Relaxed structures: Pm-3m BaMoO3(100) on P6/mmm ZrB2(11-20)

6 cells of BaMoO3(100) on 5 of ZrB2(11-20), with [012] along [1-10-2]; the film is strained by +1.4% and −1.6% in the plane and +0.3% along its normal. The learned potential PET-MAD placed the film on the substrate, for up to three pairs of terminations. DFT then relaxed up to 6 Å on each side of the interface, with the rest of the substrate held and the rest of the film rigid, and the same atoms of each slab alone.

The interface (80 B, 18 Ba, 18 Mo, 54 O and 40 Zr atoms), relaxed in r2SCAN+rVV10:
210
Lattice="-7.0942 5.4812 0 -3.5471 -10.9624 0 0 0 38.4" pbc="T T F"
Zr -3.547 -8.222 7.436
Zr -7.094 -2.741 7.436
Zr -3.547 -2.741 7.436
Zr -7.094 2.74 7.436
Zr -3.547 2.74 7.436
B -8.867 -6.337 7.57
B -5.32 -6.337 7.57
B -8.869 -4.627 7.57
B -5.322 -4.627 7.57
B -1.774 -4.627 7.57
B -8.867 -0.856 7.57
B -5.32 -0.856 7.57
B -1.773 -0.856 7.57
B -5.322 0.854 7.57
B -1.774 0.854 7.57
B -5.32 -9.128 9.033
B -5.319 -7.318 9.034
Zr -7.093 -5.481 9.048
Zr -3.546 -5.481 9.048
B -8.868 -3.647 9.033
B -5.32 -3.647 9.033
B -1.773 -3.647 9.033
B -8.866 -1.836 9.034
B -5.319 -1.837 9.034
B -1.772 -1.837 9.034
Zr -7.093 0 9.048
Zr -3.546 0 9.048
B -5.32 1.835 9.033
B -5.319 3.645 9.034
Zr -7.093 5.481 9.048
Zr -3.547 -8.221 10.624
B -8.867 -6.395 10.642
B -5.32 -6.395 10.642
B -8.868 -4.566 10.643
B -5.321 -4.566 10.643
B -1.774 -4.566 10.643
Zr -7.094 -2.74 10.624
Zr -3.547 -2.74 10.624
B -8.867 -0.914 10.642
B -5.32 -0.914 10.642
B -1.773 -0.914 10.642
B -5.321 0.915 10.643
B -1.774 0.915 10.643
Zr -7.094 2.741 10.624
Zr -3.547 2.741 10.624
B -5.321 -9.135 12.215
B -5.321 -7.308 12.215
Zr -7.094 -5.481 12.215
Zr -3.547 -5.481 12.215
B -8.868 -3.654 12.215
B -5.321 -3.654 12.215
B -1.774 -3.654 12.215
B -8.868 -1.827 12.215
B -5.321 -1.827 12.215
B -1.774 -1.827 12.215
Zr -7.094 0 12.215
Zr -3.547 0 12.215
Zr 0 0 12.215
B -5.321 1.827 12.215
B -5.321 3.654 12.215
Zr -3.546 -8.22 13.787
B -8.869 -6.394 13.802
B -5.319 -6.394 13.796
B -8.87 -4.566 13.789
B -5.321 -4.572 13.802
B -1.775 -4.569 13.796
Zr -7.094 -2.741 13.787
Zr -3.548 -2.743 13.787
B -8.867 -0.909 13.802
B -5.317 -0.915 13.789
B -1.772 -0.918 13.796
B -5.319 0.912 13.802
B -1.774 0.918 13.796
Zr -7.089 2.74 13.791
Zr -3.551 2.742 13.791
B -5.326 -9.128 15.375
B -5.323 -7.307 15.373
Zr -7.099 -5.482 15.367
Zr -3.547 -5.481 15.388
B -8.869 -3.656 15.361
B -5.325 -3.662 15.387
B -1.771 -3.655 15.373
B -8.862 -1.82 15.387
B -5.318 -1.825 15.361
B -1.767 -1.834 15.375
Zr -7.088 0 15.367
Zr -3.543 0.001 15.359
Zr -0.003 -0.001 15.359
B -5.317 1.825 15.396
B -5.323 3.656 15.396
B -8.88 -4.571 16.942
B -5.307 -0.91 16.942
Zr -3.516 -8.194 16.967
B -8.896 -6.379 16.985
B -5.339 -6.364 16.964
B -5.34 -4.587 17.004
B -1.754 -4.599 16.963
Zr -3.576 -2.769 16.967
Zr -7.093 -2.74 16.964
B -8.847 -0.894 17.004
B -1.778 -0.913 16.968
B -5.291 0.898 16.985
B -1.768 0.912 16.968
Zr -7.079 2.75 16.975
Zr -3.56 2.731 16.976
B -5.282 -9.072 18.425
B -5.328 -7.354 18.362
B -8.874 -3.608 18.396
B -1.765 -3.61 18.361
B -5.313 -1.874 18.396
B -1.81 -1.892 18.425
Zr -3.572 -10.854 18.626
Zr -7.189 -5.477 18.596
B -5.372 -3.62 18.56
B -8.815 -1.861 18.558
Zr -3.519 -0.109 18.625
Zr -6.998 -0.003 18.595
B -5.269 1.795 18.583
B -5.369 3.686 18.584
Zr -3.546 -5.481 18.76
Mo -4.652 -7.981 20.255
Mo -2.428 -2.987 20.257
Mo -9.057 -6.436 20.619
Mo -5.126 0.955 20.617
O -4.78 -5.949 20.683
O -10.57 -5.334 20.744
O -2.303 -5.019 20.68
Mo -5.816 -4.188 20.692
Mo -8.361 -1.299 20.689
O -3.614 -0.148 20.744
O -7.439 -5.485 20.771
O -6.742 0.004 20.77
O -7.088 -2.741 20.98
O -2.895 -7.777 21.093
O -4.186 -3.192 21.094
O -5.962 -8.63 21.246
O -1.112 -2.339 21.241
O -5.311 2.741 21.24
Ba -1.767 -0.001 22.71
Ba -8.86 -3.73 23.015
Ba -5.311 -1.751 23.014
Ba -3.538 -5.481 23.059
Ba -7.018 -7.325 23.177
Ba -7.15 1.845 23.18
O -6.13 -4.542 23.27
O -8.04 -0.939 23.271
O -4.481 0.871 23.304
O -6.142 4.61 23.302
O -4.371 -8.239 23.396
O -2.703 -2.722 23.395
Mo -4.408 -8.245 25.227
O -5.302 -6.392 25.245
O -7.956 -5.469 25.238
O -1.773 -4.57 25.246
Mo -6.184 -4.55 25.213
O -7.084 -2.74 25.213
Mo -2.666 -2.718 25.227
O -0.871 -1.819 25.242
Mo -7.984 -0.932 25.213
O -6.212 -0.013 25.239
Mo -4.426 0.9 25.214
O -2.655 1.819 25.242
O -5.311 2.741 25.23
Mo -6.196 4.581 25.214
O -3.523 -10.055 25.264
O -2.642 -7.322 25.28
O -4.432 -3.641 25.279
O -3.551 -0.907 25.264
O -4.423 -8.22 27.225
Ba -7.086 -7.311 27.222
Ba -3.539 -5.484 27.222
O -6.196 -4.566 27.225
Ba -8.86 -3.656 27.222
O -2.649 -2.739 27.225
Ba -5.312 -1.829 27.222
O -7.97 -0.912 27.225
Ba -1.765 -0.002 27.222
O -4.423 0.915 27.225
Ba -7.086 1.825 27.222
O -6.196 4.569 27.225
O -3.536 -10.049 29.283
Mo -4.424 -8.222 29.261
O -2.65 -7.309 29.276
O -5.31 -6.394 29.283
O -7.971 -5.482 29.276
Mo -6.198 -4.567 29.261
O -1.762 -4.568 29.283
O -4.423 -3.655 29.276
O -7.083 -2.74 29.283
Mo -2.651 -2.74 29.261
O -0.876 -1.828 29.276
Mo -7.972 -0.913 29.261
O -3.536 -0.913 29.283
O -6.197 0 29.276
Mo -4.424 0.914 29.261
O -2.65 1.827 29.276
O -5.31 2.741 29.283
Mo -6.198 4.568 29.261
Ba -7.083 -7.308 31.195
Ba -3.536 -5.481 31.195
Ba -8.856 -3.654 31.195
Ba -5.309 -1.827 31.195
Ba -1.762 0 31.195
Ba -7.083 1.827 31.195
O -4.424 -8.225 31.273
O -6.197 -4.571 31.273
O -2.65 -2.744 31.273
O -7.971 -0.917 31.273
O -4.424 0.91 31.273
O -6.197 4.564 31.273

The strained slab of Pm-3m BaMoO3(100) alone (18 Ba, 18 Mo and 54 O atoms), relaxed in r2SCAN+rVV10:
90
Lattice="-7.0942 5.4812 0 -3.5471 -10.9624 0 0 0 24" pbc="T T F"
O -3.513 -10.067 6.984
O -2.626 -7.327 6.988
O -5.286 -6.413 6.984
O -7.947 -5.5 6.988
O -1.74 -4.586 6.984
O -4.4 -3.673 6.988
O -7.06 -2.759 6.984
O -0.853 -1.846 6.988
O -3.513 -0.931 6.984
O -6.173 -0.018 6.988
O -2.627 1.809 6.988
O -5.286 2.723 6.984
Mo -4.4 -8.24 7.059
Mo -6.174 -4.586 7.059
Mo -2.627 -2.759 7.058
Mo -7.948 -0.932 7.059
Mo -4.4 0.895 7.059
Mo -6.174 4.549 7.059
Ba -7.06 -7.327 8.913
Ba -3.513 -5.5 8.913
Ba -8.834 -3.672 8.913
Ba -5.287 -1.845 8.913
Ba -1.74 -0.018 8.913
Ba -7.06 1.809 8.913
O -4.4 -8.24 9.013
O -6.173 -4.586 9.013
O -2.626 -2.759 9.013
O -7.947 -0.932 9.013
O -4.4 0.895 9.013
O -6.173 4.549 9.013
O -3.513 -10.068 11.011
Mo -4.4 -8.24 11.023
O -2.626 -7.327 11.011
O -5.287 -6.413 11.011
O -7.947 -5.5 11.011
Mo -6.173 -4.586 11.023
O -1.74 -4.586 11.011
O -4.4 -3.673 11.011
O -7.06 -2.759 11.011
Mo -2.626 -2.759 11.023
O -0.853 -1.846 11.011
Mo -7.947 -0.932 11.023
O -3.513 -0.932 11.011
O -6.173 -0.019 11.011
Mo -4.4 0.895 11.023
O -2.626 1.809 11.011
O -5.287 2.722 11.011
Mo -6.173 4.549 11.023
O -4.399 -8.239 13
Ba -7.062 -7.329 12.997
Ba -3.515 -5.502 12.997
O -6.172 -4.585 13
Ba -8.836 -3.675 12.997
O -2.625 -2.758 13
Ba -5.288 -1.848 12.997
O -7.946 -0.931 13
Ba -1.741 -0.021 12.997
O -4.399 0.896 13
Ba -7.062 1.806 12.997
O -6.172 4.551 13
Mo -4.401 -8.24 15.036
Mo -6.174 -4.586 15.036
Mo -2.627 -2.759 15.036
Mo -7.948 -0.932 15.036
Mo -4.401 0.895 15.036
Mo -6.174 4.549 15.036
O -3.512 -10.067 15.058
O -2.626 -7.327 15.051
O -5.286 -6.413 15.058
O -7.947 -5.5 15.051
O -1.739 -4.586 15.058
O -4.4 -3.673 15.051
O -7.059 -2.759 15.058
O -0.853 -1.846 15.051
O -3.512 -0.932 15.058
O -6.173 -0.019 15.051
O -2.626 1.808 15.051
O -5.286 2.722 15.058
O -4.4 -8.244 17.048
Ba -7.059 -7.327 16.97
Ba -3.512 -5.5 16.97
O -6.173 -4.59 17.048
Ba -8.832 -3.673 16.97
O -2.626 -2.763 17.048
Ba -5.285 -1.845 16.97
O -7.947 -0.935 17.048
Ba -1.738 -0.018 16.97
O -4.4 0.892 17.048
Ba -7.059 1.809 16.97
O -6.173 4.546 17.048
